Relaxed structures from a DFT study of Ge on Ir's site at the antiphase boundary on (110) in IrAl (Pm-3m)

They can include metastable forms and reference structures, such as a clean host or a free molecule. Learned potentials proposed many of the starting structures, and made any amorphous part.

A guest at one site (Al66GeIr65), relaxed in r2SCAN:
132
Lattice="0 8.4674 0 -8.9811 0 0 -1.4968 0.7234 23.4705" pbc="T T T"
Ir -8.978 1.728 0.928
Ir -5.985 1.729 0.928
Ir -2.99 1.728 0.927
Al -7.481 3.845 0.935
Al -4.488 3.845 0.933
Al -1.493 3.845 0.933
Ir -8.977 5.962 0.929
Ir -5.985 5.963 0.93
Ir -2.991 5.962 0.927
Al -7.481 8.079 0.936
Al -4.487 8.079 0.936
Al -1.494 8.079 0.936
Ir -8.978 3.833 3.035
Ir -5.985 3.834 3.035
Ir -2.991 3.834 3.031
Ir -8.978 8.067 3.038
Ir -5.986 8.067 3.038
Ir -2.991 8.067 3.035
Al -7.481 1.715 3.057
Al -4.489 1.715 3.055
Al -1.493 1.715 3.055
Al -7.482 5.95 3.058
Al -4.488 5.951 3.055
Al -1.494 5.951 3.055
Ir -8.979 1.7 5.145
Ir -5.985 1.701 5.145
Ir -2.991 1.7 5.138
Ir -8.979 5.935 5.147
Ir -5.984 5.936 5.147
Ir -2.991 5.939 5.14
Al -7.482 3.817 5.173
Al -4.479 3.819 5.165
Al -1.504 3.819 5.165
Al -7.482 8.053 5.182
Al -4.491 8.052 5.18
Al -1.492 8.052 5.18
Ir -8.995 3.787 7.229
Ir -5.97 3.789 7.23
Ir -2.992 3.799 7.236
Ir -2.991 8.033 7.241
Al -7.482 1.678 7.322
Al -4.481 1.684 7.311
Al -1.503 1.684 7.309
Al -7.482 5.926 7.308
Al -4.483 5.921 7.317
Al -1.5 5.92 7.316
Ir -8.977 8.037 7.257
Ir -5.987 8.039 7.257
Al -7.482 3.812 9.275
Ir -8.987 1.588 9.402
Ir -5.981 1.59 9.406
Ir -2.992 1.582 9.353
Ir -8.984 5.813 9.36
Ir -5.981 5.813 9.36
Ir -2.991 5.799 9.364
Al -4.467 7.955 9.444
Al -1.517 7.955 9.444
Al -4.478 3.733 9.466
Al -1.504 3.733 9.466
Al -7.482 7.957 9.466
Ge -7.486 2.493 11.418
Al -2.989 0.465 11.648
Al -5.898 0.359 11.666
Al -2.989 4.646 11.659
Al -9 4.717 11.677
Al -5.958 4.713 11.675
Al -9.062 8.824 11.666
Ir -4.526 2.601 11.764
Ir -1.442 2.602 11.765
Ir -7.477 6.827 11.768
Ir -4.449 6.82 11.754
Ir -1.528 6.82 11.755
Ir -7.479 0.432 13.811
Al -8.983 2.515 13.805
Al -5.974 2.516 13.801
Al -2.988 2.5 13.786
Al -8.982 6.735 13.795
Al -5.975 6.736 13.795
Al -2.989 6.729 13.813
Ir -7.478 4.61 13.868
Ir -4.489 4.612 13.86
Ir -1.489 4.611 13.86
Ir -4.486 8.86 13.863
Ir -1.49 8.859 13.864
Ir -7.479 2.491 15.947
Al -8.976 4.613 15.931
Al -5.983 4.613 15.931
Al -2.989 4.608 15.927
Al -8.973 8.848 15.924
Al -5.985 8.848 15.923
Al -2.989 8.841 15.933
Ir -4.482 2.49 15.969
Ir -1.495 2.49 15.969
Ir -4.491 6.725 15.963
Ir -1.488 6.724 15.962
Ir -7.48 6.75 15.971
Al -8.976 2.482 18.048
Al -5.984 2.482 18.048
Al -2.99 2.481 18.054
Ir -7.48 4.597 18.063
Ir -4.487 4.599 18.07
Ir -1.492 4.599 18.07
Al -8.977 6.719 18.052
Al -5.983 6.719 18.053
Al -2.989 6.715 18.051
Ir -7.48 8.843 18.074
Ir -4.486 8.83 18.071
Ir -1.492 8.83 18.07
Ir -7.48 2.476 20.182
Ir -4.487 2.472 20.177
Ir -1.492 2.472 20.178
Al -8.977 4.589 20.169
Al -5.983 4.589 20.17
Al -2.99 4.589 20.17
Ir -7.48 6.706 20.175
Ir -4.487 6.705 20.178
Ir -1.493 6.705 20.178
Al -8.977 8.824 20.171
Al -5.983 8.824 20.171
Al -2.99 8.822 20.17
Al -8.978 2.462 22.289
Al -5.984 2.462 22.289
Al -2.99 2.462 22.288
Ir -7.481 4.582 22.289
Ir -4.487 4.579 22.287
Ir -1.493 4.579 22.288
Al -8.978 6.696 22.288
Al -5.983 6.696 22.288
Al -2.99 6.696 22.288
Ir -7.48 8.812 22.289
Ir -4.487 8.813 22.288
Ir -1.493 8.812 22.288

A guest at one site (Al66GeIr65), relaxed in r2SCAN:
132
Lattice="0 8.4674 0 -8.9811 0 0 -1.4968 0.7234 23.4705" pbc="T T T"
Ir -8.979 1.727 0.929
Ir -5.985 1.729 0.932
Ir -2.99 1.728 0.929
Al -7.482 3.844 0.94
Al -4.487 3.844 0.94
Al -1.494 3.844 0.939
Ir -8.979 5.961 0.93
Ir -5.984 5.96 0.933
Ir -2.991 5.961 0.93
Al -7.482 8.077 0.937
Al -4.487 8.078 0.937
Al -1.494 8.077 0.935
Ir -8.979 3.839 3.035
Ir -5.984 3.839 3.037
Ir -2.991 3.839 3.036
Ir -8.978 8.072 3.033
Ir -5.985 8.072 3.033
Ir -2.991 8.073 3.033
Al -7.481 1.722 3.055
Al -4.488 1.721 3.054
Al -1.494 1.721 3.054
Al -7.481 5.954 3.058
Al -4.488 5.954 3.059
Al -1.494 5.954 3.058
Ir -8.979 1.713 5.136
Ir -5.984 1.713 5.136
Ir -2.991 1.712 5.136
Ir -8.978 5.944 5.14
Ir -5.985 5.945 5.141
Ir -2.991 5.946 5.14
Al -7.481 3.83 5.179
Al -4.488 3.83 5.179
Al -1.494 3.83 5.178
Al -7.481 8.06 5.172
Al -4.49 8.06 5.171
Al -1.492 8.06 5.171
Ir -8.978 3.815 7.24
Ir -5.986 3.815 7.24
Ir -2.99 3.815 7.24
Ir -8.979 8.04 7.232
Ir -5.985 8.041 7.233
Ir -2.991 8.043 7.229
Al -7.481 1.699 7.29
Al -4.481 1.702 7.299
Al -1.501 1.701 7.299
Al -7.481 5.932 7.322
Al -4.491 5.928 7.315
Al -1.492 5.929 7.315
Ir -8.981 1.605 9.32
Ir -5.982 1.604 9.319
Ir -2.991 1.591 9.348
Al -7.48 3.742 9.449
Ir -8.984 5.824 9.376
Ir -5.979 5.824 9.375
Ir -2.991 5.817 9.364
Al -7.481 7.977 9.431
Al -4.467 7.964 9.407
Al -1.514 7.965 9.408
Al -4.487 3.74 9.453
Al -1.495 3.74 9.455
Al -9.086 0.461 11.511
Al -5.87 0.461 11.507
Al -2.988 0.457 11.642
Al -8.975 4.682 11.662
Al -5.983 4.682 11.663
Al -2.988 4.688 11.655
Ir -4.496 6.85 11.749
Ir -1.477 6.85 11.749
Ir -7.48 2.567 11.778
Ir -4.481 2.605 11.757
Ir -1.491 2.605 11.76
Ir -7.48 6.893 11.791
Ge -7.473 8.857 13.546
Al -9.001 2.539 13.816
Al -5.955 2.542 13.813
Al -2.989 2.481 13.804
Al -9.001 6.682 13.825
Al -5.956 6.679 13.823
Al -2.989 6.738 13.798
Ir -7.479 4.619 13.871
Ir -4.47 4.618 13.87
Ir -1.507 4.618 13.87
Ir -4.523 8.845 13.858
Ir -1.461 8.845 13.86
Al -2.989 4.594 15.941
Al -8.936 8.827 15.904
Al -6.023 8.828 15.907
Al -2.99 8.829 15.92
Ir -7.48 2.495 15.982
Ir -4.493 2.468 15.964
Ir -1.486 2.468 15.964
Al -8.978 4.595 15.954
Al -5.982 4.595 15.953
Ir -7.48 6.693 15.989
Ir -4.491 6.719 15.969
Ir -1.487 6.719 15.969
Al -2.99 2.462 18.05
Al -8.973 2.467 18.061
Al -5.988 2.467 18.062
Ir -7.48 4.58 18.127
Ir -4.485 4.582 18.078
Ir -1.495 4.581 18.077
Al -8.973 6.697 18.063
Al -5.988 6.698 18.063
Al -2.99 6.705 18.053
Ir -7.481 8.815 18.067
Ir -4.49 8.817 18.071
Ir -1.49 8.817 18.071
Ir -7.481 2.446 20.197
Ir -4.486 2.46 20.183
Ir -1.494 2.46 20.183
Al -8.978 4.576 20.184
Al -5.984 4.576 20.184
Al -2.99 4.577 20.176
Ir -7.481 6.705 20.199
Ir -4.486 6.693 20.183
Ir -1.494 6.693 20.183
Al -8.977 8.81 20.172
Al -5.984 8.81 20.172
Al -2.99 8.811 20.165
Al -8.978 2.453 22.293
Al -5.984 2.453 22.293
Al -2.991 2.455 22.29
Ir -7.481 4.572 22.296
Ir -4.487 4.572 22.294
Ir -1.494 4.572 22.294
Al -8.979 6.69 22.294
Al -5.983 6.69 22.294
Al -2.991 6.689 22.291
Ir -7.481 8.806 22.302
Ir -4.486 8.806 22.29
Ir -1.495 8.806 22.29

A guest at one site (Al66GeIr65), relaxed in r2SCAN:
132
Lattice="0 8.4674 0 -8.9811 0 0 -1.4968 0.7234 23.4705" pbc="T T T"
Ir -8.98 1.73 0.93
Ir -5.985 1.73 0.942
Ir -2.989 1.73 0.93
Al -7.482 3.844 0.942
Al -4.487 3.844 0.942
Al -1.494 3.846 0.938
Ir -8.979 5.964 0.934
Ir -5.985 5.964 0.938
Ir -2.99 5.964 0.934
Al -7.482 8.082 0.942
Al -4.487 8.082 0.942
Al -1.494 8.081 0.939
Ir -8.979 3.843 3.036
Ir -5.985 3.844 3.039
Ir -2.991 3.843 3.036
Ir -8.979 8.077 3.037
Ir -5.985 8.076 3.04
Ir -2.991 8.077 3.037
Al -7.482 1.725 3.059
Al -4.488 1.725 3.059
Al -1.494 1.725 3.057
Al -7.482 5.959 3.061
Al -4.488 5.959 3.061
Al -1.494 5.959 3.06
Ir -8.978 1.718 5.141
Ir -5.985 1.718 5.141
Ir -2.991 1.719 5.14
Ir -8.979 5.951 5.142
Ir -5.985 5.951 5.143
Ir -2.991 5.951 5.14
Al -7.482 3.834 5.178
Al -4.489 3.834 5.178
Al -1.494 3.834 5.177
Al -7.482 8.067 5.18
Al -4.488 8.067 5.179
Al -1.494 8.067 5.179
Ir -8.978 3.817 7.239
Ir -5.986 3.817 7.239
Ir -2.991 3.818 7.237
Ir -8.978 8.05 7.238
Ir -5.985 8.051 7.239
Ir -2.991 8.051 7.236
Al -7.482 1.704 7.312
Al -4.488 1.704 7.309
Al -1.495 1.704 7.308
Al -7.481 5.94 7.315
Al -4.488 5.94 7.311
Al -1.494 5.94 7.312
Ir -8.981 1.587 9.353
Ir -5.985 1.586 9.354
Ir -2.991 1.58 9.353
Al -7.481 3.747 9.438
Al -4.484 3.75 9.425
Al -1.499 3.751 9.426
Ir -8.98 5.826 9.36
Ir -5.98 5.825 9.359
Ir -2.991 5.831 9.355
Al -7.481 7.977 9.442
Al -4.488 7.976 9.444
Al -1.494 7.975 9.445
Al -8.976 0.449 11.643
Al -5.983 0.448 11.643
Al -2.988 0.438 11.649
Al -8.977 4.689 11.646
Al -5.981 4.689 11.645
Al -2.988 4.706 11.646
Ir -7.481 2.61 11.714
Ir -4.45 2.613 11.692
Ir -1.525 2.614 11.694
Ir -7.479 6.838 11.745
Ir -4.491 6.843 11.745
Ir -1.483 6.843 11.746
Al -9.053 2.493 13.676
Al -5.905 2.493 13.671
Al -2.989 2.489 13.785
Al -8.967 6.723 13.791
Al -5.991 6.723 13.79
Al -2.988 6.724 13.787
Ir -7.479 4.58 13.877
Ir -4.485 4.61 13.86
Ir -1.493 4.61 13.86
Ir -4.486 8.844 13.866
Ir -1.49 8.845 13.866
Ir -7.478 8.881 13.88
Ge -7.473 2.463 15.738
Al -8.99 4.624 15.947
Al -5.968 4.627 15.947
Al -2.989 4.57 15.932
Al -2.989 8.837 15.934
Ir -4.525 2.469 15.952
Ir -1.458 2.47 15.954
Ir -7.48 6.704 15.965
Ir -4.473 6.702 15.966
Ir -1.504 6.703 15.967
Al -8.996 8.777 15.951
Al -5.963 8.774 15.951
Al -8.94 2.463 18.033
Al -6.02 2.463 18.035
Al -2.99 2.463 18.037
Ir -7.48 4.609 18.105
Ir -4.491 4.571 18.072
Ir -1.488 4.57 18.072
Al -8.975 6.696 18.076
Al -5.986 6.696 18.076
Al -2.989 6.695 18.058
Ir -7.48 8.785 18.099
Ir -4.489 8.817 18.075
Ir -1.49 8.818 18.075
Ir -7.481 2.456 20.183
Ir -4.489 2.457 20.179
Ir -1.491 2.457 20.18
Al -8.973 4.578 20.183
Al -5.989 4.577 20.183
Al -2.99 4.57 20.169
Ir -7.48 6.693 20.243
Ir -4.484 6.69 20.187
Ir -1.497 6.69 20.187
Al -8.972 8.805 20.183
Al -5.989 8.805 20.183
Al -2.99 8.812 20.171
Al -8.977 2.455 22.291
Al -5.985 2.455 22.291
Al -2.991 2.456 22.284
Ir -7.481 4.56 22.311
Ir -4.486 4.572 22.293
Ir -1.495 4.572 22.294
Al -8.979 6.689 22.303
Al -5.984 6.689 22.302
Al -2.991 6.689 22.294
Ir -7.481 8.818 22.313
Ir -4.486 8.806 22.294
Ir -1.495 8.805 22.294

A guest at one site (Al66GeIr65), relaxed in r2SCAN:
132
Lattice="0 8.4674 0 -8.9811 0 0 -1.4968 0.7234 23.4705" pbc="T T T"
Ir -8.981 1.733 0.937
Ir -5.985 1.735 0.937
Ir -2.988 1.733 0.936
Al -1.494 3.849 0.938
Al -7.477 3.854 0.946
Al -4.492 3.854 0.946
Ir -8.982 5.967 0.937
Ir -2.988 5.968 0.938
Al -7.476 8.08 0.945
Al -4.493 8.08 0.945
Al -1.494 8.084 0.938
Ir -5.984 5.97 0.979
Ir -8.98 3.846 3.041
Ir -2.99 3.846 3.041
Ir -8.98 8.08 3.041
Ir -2.99 8.08 3.041
Al -7.481 1.728 3.063
Al -4.489 1.728 3.063
Al -1.494 1.728 3.062
Ir -5.985 3.839 3.054
Al -7.482 5.962 3.069
Al -4.488 5.963 3.069
Al -1.495 5.962 3.063
Ir -5.985 8.089 3.054
Ir -8.979 1.72 5.146
Ir -2.991 1.72 5.146
Ir -8.979 5.954 5.148
Ir -2.991 5.954 5.148
Ir -5.985 1.72 5.154
Al -7.482 3.835 5.185
Al -4.488 3.835 5.186
Al -1.495 3.836 5.183
Ir -5.985 5.954 5.151
Al -7.482 8.071 5.185
Al -4.488 8.071 5.185
Al -1.495 8.07 5.183
Ir -8.979 3.818 7.245
Ir -5.985 3.819 7.247
Ir -2.991 3.818 7.245
Ir -8.979 8.052 7.245
Ir -5.985 8.052 7.247
Ir -2.991 8.052 7.246
Al -7.482 1.706 7.317
Al -4.487 1.706 7.318
Al -1.494 1.706 7.317
Al -7.483 5.94 7.318
Al -4.487 5.94 7.319
Al -1.495 5.94 7.318
Ir -8.978 1.587 9.363
Ir -5.984 1.586 9.363
Ir -2.991 1.586 9.363
Al -7.481 3.743 9.446
Al -4.488 3.742 9.445
Al -1.494 3.742 9.447
Ir -8.98 5.821 9.363
Ir -5.987 5.821 9.364
Ir -2.991 5.82 9.363
Al -7.482 7.976 9.447
Al -4.487 7.975 9.447
Al -1.495 7.976 9.447
Al -8.977 0.449 11.65
Al -5.982 0.448 11.649
Al -2.988 0.447 11.65
Al -5.983 4.683 11.65
Al -2.989 4.682 11.65
Ir -7.479 2.604 11.729
Ir -4.487 2.604 11.73
Ir -1.49 2.604 11.731
Al -8.977 4.683 11.65
Ir -7.478 6.839 11.733
Ir -4.487 6.837 11.734
Ir -1.492 6.837 11.732
Al -8.976 2.485 13.777
Al -5.983 2.485 13.777
Al -2.989 2.485 13.77
Ir -7.479 4.602 13.846
Al -8.976 6.718 13.778
Al -5.983 6.719 13.779
Al -2.989 6.719 13.78
Ir -7.479 8.845 13.846
Ir -4.485 4.607 13.852
Ir -1.493 4.607 13.852
Ir -4.485 8.839 13.852
Ir -1.493 8.839 13.851
Ir -7.479 2.47 15.945
Ir -4.476 2.471 15.938
Ir -1.502 2.471 15.939
Al -8.973 4.592 15.914
Al -5.985 4.593 15.913
Al -2.989 4.592 15.919
Ir -7.479 6.705 15.93
Al -8.974 8.818 15.914
Al -5.985 8.818 15.914
Al -2.988 8.818 15.918
Ir -4.484 6.704 15.952
Ir -1.493 6.704 15.952
Al -9.01 2.463 17.989
Al -5.948 2.463 17.988
Al -2.989 2.462 18.049
Al -8.968 6.695 18.034
Al -5.991 6.696 18.033
Al -2.989 6.695 18.041
Ir -7.479 4.577 18.058
Ir -4.484 4.58 18.063
Ir -1.494 4.58 18.063
Ir -7.479 8.811 18.06
Ir -4.483 8.809 18.061
Ir -1.494 8.809 18.061
Ge -7.478 2.446 20.111
Ir -4.507 2.455 20.171
Ir -1.474 2.456 20.171
Al -8.989 4.605 20.176
Al -5.971 4.606 20.176
Al -2.989 4.558 20.17
Ir -7.48 6.69 20.175
Ir -4.475 6.689 20.177
Ir -1.503 6.69 20.177
Al -8.996 8.771 20.174
Al -5.964 8.769 20.174
Al -2.989 8.823 20.168
Al -8.976 2.46 22.306
Al -5.985 2.46 22.306
Al -2.991 2.459 22.278
Ir -7.481 4.598 22.315
Ir -4.487 4.575 22.293
Ir -1.494 4.574 22.293
Al -8.971 6.692 22.307
Al -5.991 6.692 22.307
Al -2.99 6.691 22.293
Ir -7.481 8.792 22.307
Ir -4.486 8.808 22.293
Ir -1.494 8.809 22.293

A guest at one site (Al66GeIr65), relaxed in r2SCAN:
132
Lattice="0 8.4674 0 -8.9811 0 0 -1.4968 0.7234 23.4705" pbc="T T T"
Ir -8.98 1.736 0.934
Ir -5.984 1.747 0.945
Ir -2.989 1.736 0.934
Al -1.494 3.85 0.941
Ir -8.98 5.966 0.932
Ir -5.985 5.958 0.942
Ir -2.989 5.966 0.932
Al -1.494 8.084 0.929
Al -7.474 3.85 0.952
Al -4.495 3.851 0.951
Al -7.498 8.084 0.972
Al -4.471 8.085 0.972
Ir -8.981 3.847 3.044
Ir -2.989 3.847 3.045
Ir -8.984 8.08 3.049
Ir -5.985 8.082 3.047
Ir -2.985 8.08 3.049
Al -7.478 1.733 3.066
Al -4.492 1.733 3.066
Al -1.495 1.73 3.061
Ir -5.985 3.848 3.077
Al -7.477 5.959 3.066
Al -4.493 5.96 3.066
Al -1.494 5.961 3.06
Ir -8.979 1.721 5.149
Ir -2.991 1.721 5.149
Ir -8.98 5.954 5.149
Ir -2.991 5.954 5.149
Ir -5.985 1.715 5.159
Al -7.481 3.837 5.19
Al -4.488 3.837 5.19
Al -1.495 3.836 5.186
Ir -5.985 5.961 5.158
Al -7.481 8.07 5.187
Al -4.488 8.07 5.187
Al -1.495 8.07 5.19
Ir -8.979 3.818 7.248
Ir -2.991 3.818 7.249
Ir -8.979 8.052 7.248
Ir -2.991 8.052 7.248
Al -7.482 1.706 7.32
Al -4.487 1.706 7.321
Al -1.494 1.706 7.32
Ir -5.985 3.818 7.25
Al -7.482 5.94 7.319
Al -4.488 5.94 7.32
Al -1.494 5.94 7.32
Ir -5.985 8.053 7.253
Ir -8.978 1.587 9.366
Ir -5.985 1.587 9.368
Ir -2.991 1.586 9.366
Al -7.482 3.742 9.45
Al -4.487 3.741 9.45
Al -1.494 3.743 9.45
Ir -8.978 5.821 9.366
Ir -5.986 5.819 9.366
Ir -2.992 5.82 9.367
Al -7.481 7.976 9.45
Al -4.488 7.975 9.45
Al -1.495 7.976 9.45
Al -8.977 0.449 11.652
Al -5.983 0.448 11.652
Al -2.989 0.448 11.652
Ir -7.478 2.605 11.736
Ir -4.486 2.604 11.736
Ir -1.492 2.604 11.735
Al -8.977 4.683 11.652
Al -5.982 4.682 11.652
Al -2.989 4.682 11.652
Ir -7.48 6.837 11.734
Ir -4.487 6.837 11.736
Ir -1.493 6.838 11.735
Al -8.977 2.484 13.782
Al -5.982 2.484 13.782
Al -2.989 2.485 13.782
Al -8.977 6.718 13.781
Al -5.983 6.718 13.781
Al -2.989 6.718 13.782
Ir -7.48 8.839 13.848
Ir -7.479 4.606 13.851
Ir -4.485 4.606 13.853
Ir -1.492 4.606 13.853
Ir -4.486 8.84 13.854
Ir -1.493 8.84 13.853
Ir -7.479 2.463 15.944
Al -8.976 4.587 15.912
Al -5.983 4.588 15.912
Al -2.989 4.588 15.916
Ir -7.479 6.71 15.943
Al -8.976 8.822 15.914
Al -5.984 8.822 15.914
Al -2.989 8.821 15.912
Ir -4.485 2.47 15.953
Ir -1.493 2.47 15.953
Ir -4.485 6.703 15.953
Ir -1.493 6.703 15.952
Al -8.972 2.465 18.036
Al -5.987 2.465 18.036
Al -2.989 2.463 18.042
Ir -7.48 4.577 18.025
Al -8.973 6.691 18.036
Al -5.987 6.691 18.035
Al -2.989 6.694 18.041
Ir -4.483 4.577 18.057
Ir -1.494 4.577 18.057
Ir -7.479 8.809 18.055
Ir -4.48 8.812 18.052
Ir -1.498 8.812 18.053
Al -8.993 8.807 20.129
Al -5.967 8.807 20.129
Ir -7.48 2.466 20.16
Ir -4.484 2.458 20.169
Ir -1.494 2.459 20.169
Al -8.969 4.574 20.15
Al -5.991 4.574 20.15
Al -2.989 4.574 20.161
Ir -7.48 6.677 20.156
Ir -4.484 6.689 20.168
Ir -1.494 6.689 20.168
Al -2.989 8.808 20.173
Al -2.99 2.441 22.287
Al -8.993 2.491 22.288
Al -5.968 2.491 22.287
Ir -7.481 4.574 22.286
Ir -4.476 4.574 22.286
Ir -1.504 4.574 22.286
Al -8.993 6.657 22.285
Al -5.968 6.656 22.285
Al -2.99 6.707 22.285
Ge -7.481 8.808 22.286
Ir -4.504 8.807 22.286
Ir -1.477 8.808 22.286
